Relaxed structures from a DFT study of these cases:
- Mo(CO)6 adsorbed on a full inhibitor layer of acetylacetone (enol) (bound by Hacac → C5H7O2* + ½ H2; 2.7 per nm²), less one molecule per cell, on bare W(110)
- the reaction [C5H7O2]* + Mo(CO)6 → [C5H7O2]Mo(CO)5* + CO at a full inhibitor layer of acetylacetone (enol) (bound by Hacac → C5H7O2* + ½ H2; 2.7 per nm²) on bare W(110)
- the reaction Mo(CO)6 → Mo(CO)5* + CO* at a full inhibitor layer of acetylacetone (enol) (bound by Hacac → C5H7O2* + ½ H2; 2.7 per nm²), less one molecule per cell, on bare W(110)
- Mo(CO)6 adsorbed on a full inhibitor layer of acetylacetone (enol) (bound by Hacac → C5H7O2* + ½ H2; 2.7 per nm²) on bare W(110)
- the reaction Mo(CO)6 → Mo(CO)5* + CO* at a full inhibitor layer of acetylacetone (enol) (bound by Hacac → C5H7O2* + ½ H2; 2.7 per nm²) on bare W(110)

They can include metastable forms and reference structures, such as a clean host or a free molecule. Learned potentials proposed many of the starting structures, and made any amorphous part.

A slab (C26H28MoO14W84), relaxed in r2SCAN+rVV10 with the first 42 atoms held:
153
Lattice="12.9382 0 0 -5.9863 11.47 0 0 0 30" pbc="T T F"
W 3.862 0.273 6
W 11.586 0.819 6
W 6.373 1.365 6
W 1.159 1.912 6
W 8.883 2.458 6
W 3.669 3.004 6
W -1.545 3.55 6
W 6.179 4.096 6
W 0.965 4.643 6
W 8.69 5.189 6
W 3.476 5.735 6
W -1.738 6.281 6
W 5.986 6.827 6
W 0.772 7.374 6
W 8.497 7.92 6
W 3.283 8.466 6
W -1.931 9.012 6
W 5.793 9.558 6
W 0.579 10.104 6
W -4.635 10.651 6
W 3.09 11.197 6
W 0 0 8.235
W 7.724 0.546 8.235
W 2.51 1.092 8.235
W 10.235 1.639 8.235
W 5.021 2.185 8.235
W -0.193 2.731 8.235
W 7.531 3.277 8.235
W 2.317 3.823 8.235
W 10.042 4.37 8.235
W 4.828 4.916 8.235
W -0.386 5.462 8.235
W 7.338 6.008 8.235
W 2.124 6.554 8.235
W -3.09 7.101 8.235
W 4.635 7.647 8.235
W -0.579 8.193 8.235
W 7.145 8.739 8.235
W 1.931 9.285 8.235
W -3.283 9.832 8.235
W 4.441 10.378 8.235
W -0.772 10.924 8.235
W 11.599 0.826 10.45
W 8.669 5.189 10.445
W 0.753 7.374 10.431
W -1.92 8.997 10.449
W 5.782 9.561 10.44
W 3.84 0.278 10.464
W 6.368 1.347 10.515
W 1.153 1.894 10.5
W 8.861 2.456 10.465
W 3.655 3.007 10.469
W -1.541 3.53 10.496
W 6.162 4.064 10.491
W 0.945 4.642 10.465
W 3.476 5.715 10.51
W -1.753 6.257 10.465
W 5.981 6.821 10.468
W 8.516 7.924 10.492
W 3.268 8.443 10.459
W 0.598 10.115 10.483
W -4.637 10.631 10.518
W 3.102 11.186 10.451
W 4.437 10.297 12.533
W 2.519 1.032 12.621
W 7.559 3.255 12.634
W -0.386 5.466 12.625
W 7.357 5.965 12.589
W 2.063 6.568 12.643
W -0.572 8.145 12.561
W -0.811 10.889 12.647
W 7.862 0.511 12.705
W 10.209 1.595 12.652
W -0.134 2.773 12.727
W 2.268 3.783 12.716
W 9.981 4.362 12.675
W 4.914 4.954 12.715
W -3.096 7.092 12.681
W 4.671 7.619 12.68
W 7.052 8.694 12.662
W 1.892 9.278 12.676
W -3.161 9.79 12.727
W 4.981 2.108 12.805
W 6.907 11.385 12.819
O 11.987 1.482 14.136
O 7.516 1.902 14.248
O 4.122 3.725 14.152
O -0.623 4.188 14.282
O 4.534 6.386 14.343
O -3.536 8.43 14.318
O 1.486 10.649 14.319
O -3.593 11.175 14.279
C 2.357 5.31 14.616
C 3.152 6.553 14.629
C 5.508 0.587 14.735
C 10.69 1.624 14.728
C 6.163 1.907 14.69
C 10.23 2.997 14.742
C -1.995 4.265 14.685
C 8.02 8.44 14.655
C 0.102 10.715 14.651
C -4.94 11.098 14.745
C 2.843 3.928 14.768
C 7.42 9.754 14.806
H 9.271 3.075 15.248
H 1.419 5.414 15.158
H 7.889 6.372 15.243
H 4.591 0.587 15.319
H -0.044 8.698 15.383
H 6.507 9.718 15.39
H 4.636 11.108 15.509
H -1.79 6.208 15.566
C 7.646 7.368 15.641
H 3.401 8.456 15.599
H 0.891 1.537 15.716
H 6.313 3.803 15.694
C -0.309 9.715 15.696
C 10.327 0.653 15.801
C -2.15 5.212 15.839
C 2.961 7.476 15.803
H -1.39 9.746 15.838
H 9.243 0.652 15.918
C 6.084 2.759 15.927
H 6.576 7.392 15.85
C 0.854 0.481 15.964
H 2.957 2.211 16.043
H 1.899 7.615 16.01
C 2.682 3.264 16.091
H 9.74 5.295 16.127
H -0.104 0.271 16.433
H 5.105 2.712 16.391
H 1.641 3.34 16.404
H 8.204 7.492 16.58
H 1.644 0.257 16.691
H 6.821 2.389 16.651
H -1.577 4.859 16.707
H 3.439 7.053 16.696
H 0.192 9.922 16.653
H 10.786 0.897 16.767
H 3.298 3.76 16.851
O 4.127 0.645 17.948
O -1.621 7.587 17.856
O 7.102 9.612 18.164
C -2.157 8.359 18.502
C -2.303 11.263 18.565
C -4.823 9.666 18.686
Mo -3.05 9.746 19.731
C -3.742 8.226 20.926
C -1.335 9.811 20.853
C -3.896 11.14 20.979
O -0.382 9.845 21.481
O 8.814 7.379 21.588
O 1.628 0.449 21.672

A slab (C26H28MoO14W84), relaxed in r2SCAN+rVV10 with the first 42 atoms held:
153
Lattice="12.9382 0 0 -5.9863 11.47 0 0 0 30" pbc="T T F"
W 3.862 0.273 6
W 11.586 0.819 6
W 6.373 1.365 6
W 1.159 1.912 6
W 8.883 2.458 6
W 3.669 3.004 6
W -1.545 3.55 6
W 6.179 4.096 6
W 0.965 4.643 6
W 8.69 5.189 6
W 3.476 5.735 6
W -1.738 6.281 6
W 5.986 6.827 6
W 0.772 7.374 6
W 8.497 7.92 6
W 3.283 8.466 6
W -1.931 9.012 6
W 5.793 9.558 6
W 0.579 10.104 6
W -4.635 10.651 6
W 3.09 11.197 6
W 0 0 8.235
W 7.724 0.546 8.235
W 2.51 1.092 8.235
W 10.235 1.639 8.235
W 5.021 2.185 8.235
W -0.193 2.731 8.235
W 7.531 3.277 8.235
W 2.317 3.823 8.235
W 10.042 4.37 8.235
W 4.828 4.916 8.235
W -0.386 5.462 8.235
W 7.338 6.008 8.235
W 2.124 6.554 8.235
W -3.09 7.101 8.235
W 4.635 7.647 8.235
W -0.579 8.193 8.235
W 7.145 8.739 8.235
W 1.931 9.285 8.235
W -3.283 9.832 8.235
W 4.441 10.378 8.235
W -0.772 10.924 8.235
W 11.599 0.826 10.45
W 8.669 5.19 10.445
W 0.753 7.373 10.432
W -1.92 8.997 10.449
W 5.782 9.562 10.441
W 3.84 0.278 10.464
W 6.367 1.347 10.515
W 1.153 1.894 10.5
W 8.861 2.457 10.465
W 3.655 3.008 10.469
W -1.541 3.53 10.496
W 6.163 4.064 10.491
W 0.945 4.642 10.465
W 3.476 5.715 10.51
W -1.753 6.258 10.465
W 5.981 6.821 10.467
W 8.516 7.924 10.493
W 3.268 8.443 10.46
W 0.598 10.115 10.483
W -4.637 10.631 10.517
W 3.102 11.186 10.451
W 4.437 10.297 12.533
W 2.52 1.032 12.621
W 7.559 3.255 12.635
W -0.387 5.466 12.626
W 7.357 5.966 12.589
W 2.063 6.568 12.643
W -0.573 8.145 12.561
W -0.811 10.89 12.647
W 7.862 0.511 12.705
W 10.209 1.595 12.653
W -0.135 2.774 12.726
W 2.268 3.783 12.716
W 9.981 4.362 12.674
W 4.914 4.954 12.715
W -3.096 7.093 12.682
W 4.671 7.619 12.68
W 7.052 8.695 12.663
W 1.891 9.277 12.676
W -3.162 9.791 12.727
W 4.982 2.108 12.805
W 6.908 11.387 12.819
O 11.986 1.481 14.135
O 7.517 1.903 14.249
O 4.123 3.725 14.152
O -0.623 4.188 14.284
O 4.532 6.387 14.343
O -3.538 8.433 14.318
O 1.484 10.648 14.32
O -3.588 11.179 14.281
C 2.356 5.309 14.615
C 3.15 6.553 14.629
C 5.507 0.587 14.735
C 10.689 1.623 14.728
C 6.164 1.907 14.69
C 10.229 2.997 14.742
C -1.995 4.265 14.685
C 8.018 8.446 14.657
C 0.101 10.715 14.652
C -4.936 11.105 14.743
C 2.844 3.928 14.769
C 7.422 9.762 14.807
H 9.27 3.075 15.247
H 1.418 5.411 15.157
H 7.886 6.38 15.248
H 4.59 0.589 15.318
H -0.044 8.698 15.384
H 6.51 9.729 15.394
H 4.634 11.108 15.507
H -1.792 6.208 15.568
C 7.644 7.376 15.645
H 3.4 8.453 15.604
H 0.892 1.548 15.704
H 6.314 3.804 15.694
C -0.311 9.715 15.696
C 10.327 0.652 15.801
C -2.152 5.212 15.84
C 2.957 7.473 15.804
H -1.393 9.745 15.836
H 9.242 0.651 15.919
C 6.085 2.76 15.928
H 6.575 7.401 15.856
C 0.855 0.493 15.958
H 2.961 2.213 16.047
H 1.895 7.615 16.006
C 2.686 3.267 16.093
H 9.738 5.294 16.126
H -0.103 0.286 16.426
H 5.107 2.713 16.392
H 1.645 3.342 16.408
H 8.203 7.501 16.583
H 1.644 0.274 16.688
H 6.822 2.39 16.652
H -1.58 4.858 16.708
H 3.431 7.047 16.698
H 0.187 9.922 16.654
H 10.786 0.895 16.767
H 3.303 3.765 16.851
O -1.548 7.551 17.888
O 4.175 0.615 17.95
O 7.177 9.604 18.166
C -2.084 8.326 18.53
C -2.248 11.234 18.576
C -4.751 9.65 18.695
Mo -2.985 9.72 19.75
C -3.693 8.206 20.944
C -1.273 9.789 20.878
C -3.831 11.116 20.993
O -0.324 9.825 21.512
O 8.859 7.361 21.606
O 1.687 0.429 21.679

A slab (C26H28MoO14W84), relaxed in r2SCAN+rVV10 with the first 42 atoms held:
153
Lattice="12.9382 0 0 -5.9863 11.47 0 0 0 30" pbc="T T F"
W 3.862 0.273 6
W 11.586 0.819 6
W 6.373 1.365 6
W 1.159 1.912 6
W 8.883 2.458 6
W 3.669 3.004 6
W -1.545 3.55 6
W 6.179 4.096 6
W 0.965 4.643 6
W 8.69 5.189 6
W 3.476 5.735 6
W -1.738 6.281 6
W 5.986 6.827 6
W 0.772 7.374 6
W 8.497 7.92 6
W 3.283 8.466 6
W -1.931 9.012 6
W 5.793 9.558 6
W 0.579 10.104 6
W -4.635 10.651 6
W 3.09 11.197 6
W 0 0 8.235
W 7.724 0.546 8.235
W 2.51 1.092 8.235
W 10.235 1.639 8.235
W 5.021 2.185 8.235
W -0.193 2.731 8.235
W 7.531 3.277 8.235
W 2.317 3.823 8.235
W 10.042 4.37 8.235
W 4.828 4.916 8.235
W -0.386 5.462 8.235
W 7.338 6.008 8.235
W 2.124 6.554 8.235
W -3.09 7.101 8.235
W 4.635 7.647 8.235
W -0.579 8.193 8.235
W 7.145 8.739 8.235
W 1.931 9.285 8.235
W -3.283 9.832 8.235
W 4.441 10.378 8.235
W -0.772 10.924 8.235
W 8.668 5.175 10.433
W 3.504 5.71 10.45
W 5.996 6.837 10.442
W 0.754 7.379 10.447
W -1.952 9.024 10.411
W 3.857 0.276 10.493
W 11.589 0.824 10.491
W 6.377 1.34 10.502
W 1.152 1.904 10.495
W 8.867 2.456 10.47
W 3.67 2.992 10.47
W -1.53 3.551 10.501
W 6.176 4.042 10.463
W 0.952 4.665 10.464
W -1.759 6.277 10.454
W 8.509 7.934 10.467
W 3.281 8.486 10.507
W 5.791 9.566 10.46
W 0.568 10.101 10.476
W -4.64 10.643 10.508
W 3.088 11.186 10.494
W 7.354 5.956 12.534
W -0.629 8.184 12.533
W 2.493 1.045 12.604
W 10.062 4.416 12.624
W 4.911 4.911 12.583
W 2.2 6.517 12.613
W -3.176 7.1 12.616
W 7.096 8.676 12.636
W 7.736 0.531 12.67
W 10.227 1.651 12.693
W -0.103 2.825 12.724
W 7.529 3.237 12.687
W 2.289 3.818 12.697
W 4.691 7.577 12.706
W -3.192 9.805 12.716
W 4.446 10.343 12.681
W -0.742 10.855 12.693
W 4.982 2.098 12.826
W -0.415 5.466 12.782
W 6.915 11.406 12.838
W 1.87 9.275 12.882
C 0.967 7.682 13.85
O 12.042 1.564 14.124
O 4.097 3.717 14.051
O -4.006 11.115 14.131
O 4.936 6.193 14.281
O -0.175 7.086 14.313
O -3.44 8.397 14.324
C 3.006 10.087 14.298
O 7.736 1.86 14.379
O -0.343 4.168 14.424
C 10.345 3.215 14.532
C 2.585 5.447 14.604
C 3.625 6.518 14.622
C 6.533 2.461 14.707
C 2.867 4.019 14.735
C -1.708 4.402 14.664
C 8.162 8.259 14.728
C 10.773 1.814 14.769
C -5.258 10.833 14.81
O -0.323 10.826 14.779
C 7.365 9.409 14.877
O 4.072 10.357 14.884
C 5.36 1.705 15.144
H 9.431 3.355 15.1
H 7.547 4.321 15.138
H 1.735 5.702 15.233
H 8.344 6.178 15.205
C 5.038 0.366 15.347
H 6.436 9.232 15.413
C 6.765 3.691 15.572
C 7.909 7.086 15.628
H 4.719 2.341 15.734
H 5.867 4.299 15.651
H -1.654 6.284 15.762
H 6.841 6.933 15.776
H 4.373 8.163 15.787
H 2.597 2.257 15.922
C -1.938 5.243 15.895
C 3.635 7.364 15.854
H 3.024 0.51 15.992
H 0.694 1.17 16.003
C 2.576 3.337 16.024
H 2.663 7.813 16.018
C 0.604 0.09 16.116
C 10.63 1.372 16.186
H 9.953 5.196 16.188
C 3.939 0.017 16.293
H 10.682 0.3 16.327
H 1.566 3.623 16.323
H -2.217 10.41 16.29
Mo 1.128 10.102 16.412
H 9.661 1.712 16.537
H 6.581 11.342 16.539
H 7.088 3.378 16.568
H 8.383 7.264 16.602
H -1.338 4.836 16.716
H 3.877 6.738 16.722
C 0.543 8.178 16.731
H 11.389 1.869 16.801
H 3.263 3.641 16.825
H -4.64 11.196 16.831
C 7.537 0.513 16.981
O 0.265 7.177 17.231
H 4.178 0.351 17.304
C 2.65 9.695 17.538
O 7.676 1.454 17.641
C 0.113 10.262 18.03
O 3.574 9.501 18.208
O -0.485 10.36 19.018

A slab (C26H28MoO14W84), relaxed in r2SCAN+rVV10 with the first 42 atoms held:
153
Lattice="12.9382 0 0 -5.9863 11.47 0 0 0 30" pbc="T T F"
W 3.862 0.273 6
W 11.586 0.819 6
W 6.373 1.365 6
W 1.159 1.912 6
W 8.883 2.458 6
W 3.669 3.004 6
W -1.545 3.55 6
W 6.179 4.096 6
W 0.965 4.643 6
W 8.69 5.189 6
W 3.476 5.735 6
W -1.738 6.281 6
W 5.986 6.827 6
W 0.772 7.374 6
W 8.497 7.92 6
W 3.283 8.466 6
W -1.931 9.012 6
W 5.793 9.558 6
W 0.579 10.104 6
W -4.635 10.651 6
W 3.09 11.197 6
W 0 0 8.235
W 7.724 0.546 8.235
W 2.51 1.092 8.235
W 10.235 1.639 8.235
W 5.021 2.185 8.235
W -0.193 2.731 8.235
W 7.531 3.277 8.235
W 2.317 3.823 8.235
W 10.042 4.37 8.235
W 4.828 4.916 8.235
W -0.386 5.462 8.235
W 7.338 6.008 8.235
W 2.124 6.554 8.235
W -3.09 7.101 8.235
W 4.635 7.647 8.235
W -0.579 8.193 8.235
W 7.145 8.739 8.235
W 1.931 9.285 8.235
W -3.283 9.832 8.235
W 4.441 10.378 8.235
W -0.772 10.924 8.235
W 3.837 0.266 10.447
W 8.67 5.197 10.44
W 0.759 7.374 10.441
W -1.923 8.989 10.444
W 11.598 0.829 10.454
W 6.376 1.345 10.495
W 1.155 1.893 10.509
W 8.868 2.463 10.459
W 3.655 3.002 10.468
W -1.536 3.53 10.506
W 6.173 4.078 10.478
W 0.959 4.642 10.49
W 3.473 5.724 10.493
W -1.755 6.255 10.466
W 5.984 6.821 10.477
W 8.501 7.924 10.51
W 3.273 8.446 10.459
W 5.776 9.559 10.458
W 0.6 10.112 10.472
W -4.649 10.623 10.532
W 3.102 11.2 10.452
W 2.565 1.09 12.621
W 7.552 3.296 12.623
W 4.897 4.914 12.644
W -0.38 5.474 12.641
W 7.3 5.978 12.62
W -0.579 8.132 12.565
W 1.893 9.302 12.642
W 4.424 10.301 12.551
W -0.81 10.844 12.632
W 7.849 0.557 12.728
W 10.207 1.602 12.68
W 5.011 2.064 12.702
W -0.111 2.79 12.73
W 2.395 3.779 12.714
W 9.964 4.37 12.67
W 2.047 6.551 12.677
W -3.113 7.09 12.678
W 4.58 7.621 12.703
W 7.005 8.706 12.722
W -3.16 9.802 12.705
W 6.899 11.395 12.845
O 11.982 1.514 14.135
O 7.225 1.957 14.191
O -3.549 11.199 14.229
O -0.618 4.2 14.277
O 3.655 4.376 14.301
O -3.528 8.476 14.287
O 1.397 10.676 14.269
C 2.684 5.344 14.599
C 3.181 6.758 14.593
H 2.27 7.437 14.602
C 10.69 1.665 14.749
C 5.873 1.897 14.705
C 10.219 3.041 14.734
C -1.986 4.301 14.681
C 8.041 8.509 14.671
C 0.03 10.698 14.679
C -4.881 11.174 14.731
C 5.368 0.521 14.755
C 7.447 9.841 14.807
H 4.412 0.452 15.27
H 9.272 3.127 15.261
H 7.978 6.476 15.352
H 0.041 8.665 15.371
H 6.568 9.821 15.445
H 3.336 9.257 15.497
H -1.746 6.238 15.571
H 4.724 11.196 15.612
H 1.268 1.61 15.706
H 5.978 3.797 15.689
H 1.436 3.954 15.68
C 3.952 7.199 15.75
C 7.726 7.48 15.714
C -0.289 9.654 15.711
C 1.87 4.947 15.802
C -2.127 5.248 15.839
C 10.386 0.737 15.874
C 5.692 2.766 15.911
H -1.364 9.608 15.885
C 1.021 0.575 15.954
H 9.306 0.707 16.029
H 1.051 5.649 15.96
H 6.667 7.482 15.96
H 9.766 5.343 16.127
H 4.642 2.773 16.202
C 3.791 8.605 16.244
H 0.029 0.55 16.397
O 4.597 6.359 16.41
H 8.307 7.668 16.626
H 4.754 9.011 16.559
H 1.735 0.213 16.703
H -1.569 4.875 16.706
H 2.52 4.94 16.684
H 0.216 9.879 16.659
H 10.864 1.039 16.812
H 6.288 2.398 16.756
H 3.156 8.58 17.136
O 7.976 4.714 17.81
C 6.991 5.265 18.025
Mo 5.246 6.18 18.559
C 6.154 8.004 18.634
C 4.357 4.335 18.666
O 6.671 9.024 18.748
O 3.879 3.306 18.827
C 3.513 7.007 19.261
O 2.558 7.44 19.724
C 5.784 5.932 20.433
O 6.108 5.801 21.53
O 5.315 0.579 23.209
C -0.219 11.131 23.679

A slab (C25H28MoO13W84), relaxed in r2SCAN+rVV10 with the first 42 atoms held:
151
Lattice="12.9382 0 0 -5.9863 11.47 0 0 0 30" pbc="T T F"
W 3.862 0.273 6
W 11.586 0.819 6
W 6.373 1.365 6
W 1.159 1.912 6
W 8.883 2.458 6
W 3.669 3.004 6
W -1.545 3.55 6
W 6.179 4.096 6
W 0.965 4.643 6
W 8.69 5.189 6
W 3.476 5.735 6
W -1.738 6.281 6
W 5.986 6.827 6
W 0.772 7.374 6
W 8.497 7.92 6
W 3.283 8.466 6
W -1.931 9.012 6
W 5.793 9.558 6
W 0.579 10.104 6
W -4.635 10.651 6
W 3.09 11.197 6
W 0 0 8.235
W 7.724 0.546 8.235
W 2.51 1.092 8.235
W 10.235 1.639 8.235
W 5.021 2.185 8.235
W -0.193 2.731 8.235
W 7.531 3.277 8.235
W 2.317 3.823 8.235
W 10.042 4.37 8.235
W 4.828 4.916 8.235
W -0.386 5.462 8.235
W 7.338 6.008 8.235
W 2.124 6.554 8.235
W -3.09 7.101 8.235
W 4.635 7.647 8.235
W -0.579 8.193 8.235
W 7.145 8.739 8.235
W 1.931 9.285 8.235
W -3.283 9.832 8.235
W 4.441 10.378 8.235
W -0.772 10.924 8.235
W 3.837 0.266 10.447
W 8.67 5.198 10.439
W 0.759 7.374 10.441
W -1.923 8.988 10.443
W 11.597 0.83 10.455
W 6.376 1.345 10.495
W 1.155 1.893 10.509
W 8.868 2.463 10.459
W 3.655 3.001 10.468
W -1.537 3.531 10.506
W 6.173 4.078 10.478
W 0.959 4.642 10.49
W 3.474 5.724 10.493
W -1.755 6.255 10.466
W 5.984 6.821 10.477
W 8.501 7.924 10.51
W 3.273 8.446 10.459
W 5.777 9.559 10.459
W 0.6 10.112 10.472
W -4.649 10.623 10.531
W 3.102 11.2 10.452
W 2.565 1.09 12.621
W 7.551 3.298 12.622
W 4.897 4.915 12.643
W -0.38 5.476 12.639
W 7.3 5.978 12.62
W -0.579 8.133 12.565
W 1.894 9.303 12.642
W 4.424 10.302 12.551
W -0.811 10.843 12.631
W 7.849 0.556 12.728
W 10.205 1.603 12.679
W 5.011 2.062 12.704
W -0.111 2.79 12.73
W 2.394 3.78 12.714
W 9.964 4.37 12.671
W 2.048 6.552 12.676
W -3.113 7.09 12.678
W 4.58 7.621 12.703
W 7.006 8.707 12.723
W -3.161 9.802 12.705
W 6.9 11.396 12.844
O 11.982 1.515 14.135
O 7.215 1.955 14.185
O -3.552 11.198 14.228
O -0.624 4.201 14.273
O 3.657 4.376 14.301
O -3.528 8.477 14.287
O 1.397 10.675 14.269
C 2.685 5.343 14.598
C 3.18 6.757 14.593
H 2.268 7.435 14.601
C 10.69 1.665 14.749
C 5.866 1.893 14.707
C 10.218 3.039 14.735
C -1.991 4.301 14.682
C 8.042 8.509 14.673
C 0.03 10.694 14.679
C -4.883 11.173 14.733
C 5.365 0.515 14.757
C 7.447 9.839 14.809
H 4.409 0.443 15.27
H 9.269 3.124 15.262
H 7.977 6.474 15.352
H 0.045 8.659 15.366
H 6.567 9.819 15.445
H 3.333 9.257 15.495
H -1.75 6.237 15.572
H 4.725 11.194 15.607
H 1.27 1.609 15.705
H 5.97 3.792 15.692
H 1.435 3.952 15.676
C 3.95 7.2 15.749
C 7.731 7.479 15.717
C -0.288 9.647 15.708
C 1.87 4.945 15.8
C -2.13 5.247 15.84
C 10.386 0.733 15.871
C 5.688 2.76 15.915
H -1.364 9.598 15.881
C 1.021 0.574 15.955
H 9.306 0.702 16.025
H 1.051 5.647 15.959
H 6.673 7.484 15.97
H 9.764 5.341 16.13
H 4.638 2.764 16.209
C 3.788 8.606 16.241
H 0.029 0.552 16.398
O 4.596 6.362 16.411
H 8.317 7.665 16.626
H 4.75 9.014 16.556
H 1.734 0.213 16.704
H -1.569 4.874 16.706
H 2.519 4.936 16.682
H 0.214 9.87 16.658
H 10.863 1.034 16.811
H 6.287 2.392 16.757
H 3.152 8.581 17.134
O 7.973 4.72 17.806
C 6.988 5.272 18.019
Mo 5.247 6.19 18.559
C 6.155 8.014 18.631
C 4.356 4.346 18.672
O 6.677 9.031 18.737
O 3.885 3.315 18.835
C 3.516 7.02 19.264
O 2.568 7.458 19.738
C 5.79 5.938 20.432
O 6.105 5.798 21.531

A slab (C21H21MoO12W84), relaxed in r2SCAN+rVV10 with the first 42 atoms held:
139
Lattice="12.9382 0 0 -5.9863 11.47 0 0 0 27.5" pbc="T T F"
W 3.862 0.273 6
W 11.586 0.819 6
W 6.373 1.365 6
W 1.159 1.912 6
W 8.883 2.458 6
W 3.669 3.004 6
W -1.545 3.55 6
W 6.179 4.096 6
W 0.965 4.643 6
W 8.69 5.189 6
W 3.476 5.735 6
W -1.738 6.281 6
W 5.986 6.827 6
W 0.772 7.374 6
W 8.497 7.92 6
W 3.283 8.466 6
W -1.931 9.012 6
W 5.793 9.558 6
W 0.579 10.104 6
W -4.635 10.651 6
W 3.09 11.197 6
W 0 0 8.235
W 7.724 0.546 8.235
W 2.51 1.092 8.235
W 10.235 1.639 8.235
W 5.021 2.185 8.235
W -0.193 2.731 8.235
W 7.531 3.277 8.235
W 2.317 3.823 8.235
W 10.042 4.37 8.235
W 4.828 4.916 8.235
W -0.386 5.462 8.235
W 7.338 6.008 8.235
W 2.124 6.554 8.235
W -3.09 7.101 8.235
W 4.635 7.647 8.235
W -0.579 8.193 8.235
W 7.145 8.739 8.235
W 1.931 9.285 8.235
W -3.283 9.832 8.235
W 4.441 10.378 8.235
W -0.772 10.924 8.235
W 3.841 0.278 10.446
W 3.661 2.994 10.442
W 8.669 5.195 10.441
W 6.001 6.814 10.45
W -1.923 9.012 10.427
W 5.783 9.564 10.446
W 11.58 0.825 10.473
W 6.383 1.35 10.498
W 1.144 1.9 10.486
W 8.861 2.475 10.473
W -1.536 3.562 10.511
W 6.172 4.088 10.458
W 0.957 4.641 10.479
W 3.495 5.709 10.453
W -1.754 6.281 10.475
W 0.762 7.37 10.459
W 8.505 7.932 10.493
W 3.284 8.46 10.488
W 0.608 10.105 10.504
W -4.639 10.64 10.503
W 3.092 11.197 10.482
W 2.557 1.049 12.638
W 5.021 2.135 12.639
W 10.006 4.411 12.642
W 7.288 5.983 12.61
W 2.134 6.453 12.586
W -3.171 7.105 12.636
W -0.562 8.167 12.601
W 4.444 10.37 12.629
W -0.767 10.874 12.635
W 10.21 1.647 12.695
W -0.145 2.81 12.701
W 7.514 3.287 12.662
W 2.322 3.695 12.698
W 4.82 4.944 12.682
W 4.691 7.676 12.68
W 7.092 8.744 12.684
W -3.124 9.807 12.672
W 7.868 0.549 12.752
W -0.414 5.454 12.811
W 6.961 11.427 12.765
W 1.888 9.227 12.864
C 1.062 7.594 14.029
O 12.032 1.534 14.132
C 3.193 5.143 14.111
O 7.521 2.025 14.313
O -3.509 8.502 14.266
C 4.077 8.942 14.277
O -3.343 11.21 14.27
O -0.388 4.143 14.43
O -0.198 7.103 14.368
O 1.435 10.79 14.369
C 5.444 0.776 14.58
C 6.13 2.093 14.602
C 10.31 3.165 14.563
C -4.707 11.284 14.643
O 2.592 4.105 14.696
C -1.753 4.369 14.668
C 8.063 8.614 14.653
C 7.505 9.988 14.664
O 4.419 10.087 14.743
C 0.054 10.894 14.688
C 10.76 1.769 14.756
H 4.506 0.8 15.13
H 9.389 3.292 15.128
Mo 3.01 7.23 15.113
H 6.605 10.032 15.274
H 7.867 6.666 15.548
H 1.458 1.721 15.635
H 6.327 3.946 15.647
C 5.853 2.972 15.787
H -1.541 6.197 15.816
C 7.718 7.72 15.805
H -0.025 9.042 15.777
C 1.159 0.693 15.861
H 4.78 3.136 15.9
C -2.019 5.223 15.882
H -1.453 10.068 15.949
C -0.365 10.072 15.872
H 9.844 5.364 15.996
H 10.9 0.128 16.136
C 10.526 1.144 16.09
H 6.676 7.856 16.083
C 4.473 6.446 16.249
H 0.146 0.707 16.252
H 9.451 1.107 16.274
C 1.725 6.219 16.33
C 2.759 8.711 16.454
H 1.824 0.298 16.636
H 6.243 2.517 16.706
H 8.35 7.958 16.67
H -1.635 4.713 16.773
H 0.057 10.494 16.791
H 10.992 1.747 16.878
O 5.227 5.949 16.961
O 0.996 5.736 17.064
O 2.657 9.54 17.239
